Relaxed surfaces of Sc3IrAl3Si2 (P-62m)

Miller indices refer to the conventional cell with roughly a = 6.6 Å, c = 4.0 Å. A slab's termination, or an adsorbate's site, needn't be the most stable one. Unless it was free, the lattice is the bulk crystal's, which may come from another functional.

A (10-10) slab (9 Al, 3 Ir, 9 Sc and 6 Si atoms), relaxed in PBEsol:
27
Lattice="4.0281 0 0 0 6.5778 0 0 0 31.0545" pbc="T T F"
Sc 0 5.172 7.591
Si 2.014 3.361 7.884
Al 2.014 0.846 8.435
Sc 0 2.761 9.769
Al 2.014 4.98 9.821
Ir 0 6.566 9.868
Al 2.014 0.791 11.174
Si 2.014 3.285 11.731
Sc 0 5.194 12.223
Sc 0 1.893 13.123
Si 2.014 6.568 13.627
Al 2.014 4.061 14.154
Al 2.014 1.694 15.527
Ir 0 3.272 15.527
Sc 0 6.033 15.527
Al 2.014 4.061 16.901
Si 2.014 6.568 17.427
Sc 0 1.893 17.932
Sc 0 5.194 18.832
Si 2.014 3.285 19.324
Al 2.014 0.791 19.88
Al 2.014 4.98 21.234
Ir 0 6.566 21.186
Sc 0 2.761 21.285
Al 2.014 0.846 22.62
Si 2.014 3.361 23.17
Sc 0 5.172 23.464

A (11-20) slab (12 Al, 4 Ir, 12 Sc and 8 Si atoms), relaxed in PBEsol with the first 13 atoms held:
36
Lattice="4.0281 0 0 0 11.3931 0 0 0 27.1394" pbc="T T F"
Si 2.014 1.899 11.53
Ir 0 5.697 11.53
Si 2.014 9.494 11.53
Sc 0 0 12.07
Sc 0 3.316 12.904
Sc 0 8.077 12.904
Al 2.014 5.697 13.112
Al 2.014 1.37 14.028
Al 2.014 10.023 14.028
Ir 0 0 14.819
Si 2.014 3.798 14.819
Si 2.014 7.595 14.819
Sc 0 5.697 15.359
Al 2.014 1.37 7.586
Al 2.014 10.024 7.586
Si 2.014 3.846 8.218
Si 2.014 7.547 8.218
Ir 0 0 8.347
Sc 0 5.697 8.664
Sc 0 2.452 9.565
Sc 0 8.942 9.565
Al 2.014 0 9.88
Al 2.014 4.327 10.692
Al 2.014 7.066 10.692
Sc 0 2.406 16.201
Sc 0 8.987 16.201
Al 2.014 0 16.396
Al 2.014 4.301 17.345
Al 2.014 7.092 17.345
Ir 0 5.697 18
Si 2.014 1.888 18.254
Si 2.014 9.505 18.254
Sc 0 0 18.446
Sc 0 3.442 19.376
Sc 0 7.951 19.376
Al 2.014 5.697 19.717

A (11-21) slab (15 Al, 5 Ir, 15 Sc and 10 Si atoms), relaxed in PBEsol with the first 15 atoms held:
45
Lattice="7.7132 0 0 -0.7012 7.6813 0 0 0 26.4127" pbc="T T F"
Sc 6.081 3.13 11.111
Sc 2.564 6.34 11.111
Si 3.857 1.408 11.32
Si 1.052 3.969 11.32
Al 5.286 5.79 12.545
Ir 0 0 12.594
Sc 3.276 3.588 13.012
Al 2.401 0.598 13.255
Al 0.377 2.445 13.255
Sc 5.369 0.963 13.658
Sc 0.471 5.434 13.658
Si 5.96 3.713 13.868
Si 3.155 6.273 13.868
Al 0.377 0.413 15.093
Ir 2.104 2.304 15.141
Al 1.095 1.199 7.44
Ir 2.727 2.987 7.766
Al 5.201 3.7 8.045
Al 3.212 5.516 8.045
Sc 6.056 6.634 8.01
Sc 3.954 0.819 8.594
Sc 0.456 4.012 8.594
Si 6.607 1.633 8.652
Si 1.026 6.728 8.652
Al 3.234 3.542 10.049
Ir 4.937 5.408 10.065
Sc 1.182 1.295 10.442
Al 6.001 0.163 10.703
Al -0.383 5.991 10.703
Sc 5.385 5.899 15.53
Al 4.49 2.893 15.818
Al 2.473 4.734 15.818
Sc 3.279 0.039 16.196
Sc -0.259 3.269 16.196
Si 5.976 0.889 16.433
Si 0.342 6.032 16.433
Ir 4.24 4.644 17.617
Al 2.506 2.745 17.789
Sc 0.518 0.568 18.083
Al 6.581 5.206 18.385
Al 4.586 7.027 18.385
Sc 5.374 2.378 18.691
Sc 1.879 5.568 18.691
Si 3.162 0.577 18.992
Si 0.287 3.201 18.992

A (21-30) slab (15 Al, 5 Ir, 15 Sc and 10 Si atoms), relaxed in PBEsol with the first 18 atoms held:
45
Lattice="4.0281 0 0 0 17.4033 0 0 0 26.3475" pbc="T T F"
Si 2.014 2.486 11.356
Sc 0 8.813 11.538
Al 2.014 13.627 11.756
Si 2.014 16.16 12.074
Sc 0 0.724 12.245
Al 2.014 6.514 12.192
Al 2.014 10.936 12.274
Sc 0 4.137 12.438
Ir 0 12.431 12.792
Si 2.014 8.702 13.509
Sc 0 15.028 13.692
Al 2.014 2.439 13.909
Si 2.014 4.972 14.227
Al 2.014 12.73 14.345
Sc 0 6.939 14.398
Al 2.014 17.152 14.427
Sc 0 10.353 14.591
Ir 0 1.243 14.945
Al 2.014 1.235 7.596
Si 2.014 3.836 7.728
Sc 0 5.611 8.042
Al 2.014 15.919 8.123
Ir 0 0.021 8.59
Si 2.014 13.598 9.218
Sc 0 2.65 9.343
Al 2.014 7.467 9.64
Si 2.014 9.957 9.953
Sc 0 11.868 10.018
Al 2.014 0.313 10.094
Al 2.014 4.717 10.091
Sc 0 15.229 10.249
Ir 0 6.185 10.652
Si 2.014 14.941 15.8
Sc 0 3.83 15.908
Al 2.014 8.685 16.051
Sc 0 13.124 16.356
Si 2.014 11.235 16.512
Al 2.014 1.581 16.567
Al 2.014 5.941 16.587
Sc 0 16.673 16.635
Ir 0 7.471 17.023
Si 2.014 3.789 17.891
Sc 0 9.941 17.912
Al 2.014 7.791 18.624
Sc 0 5.392 18.745
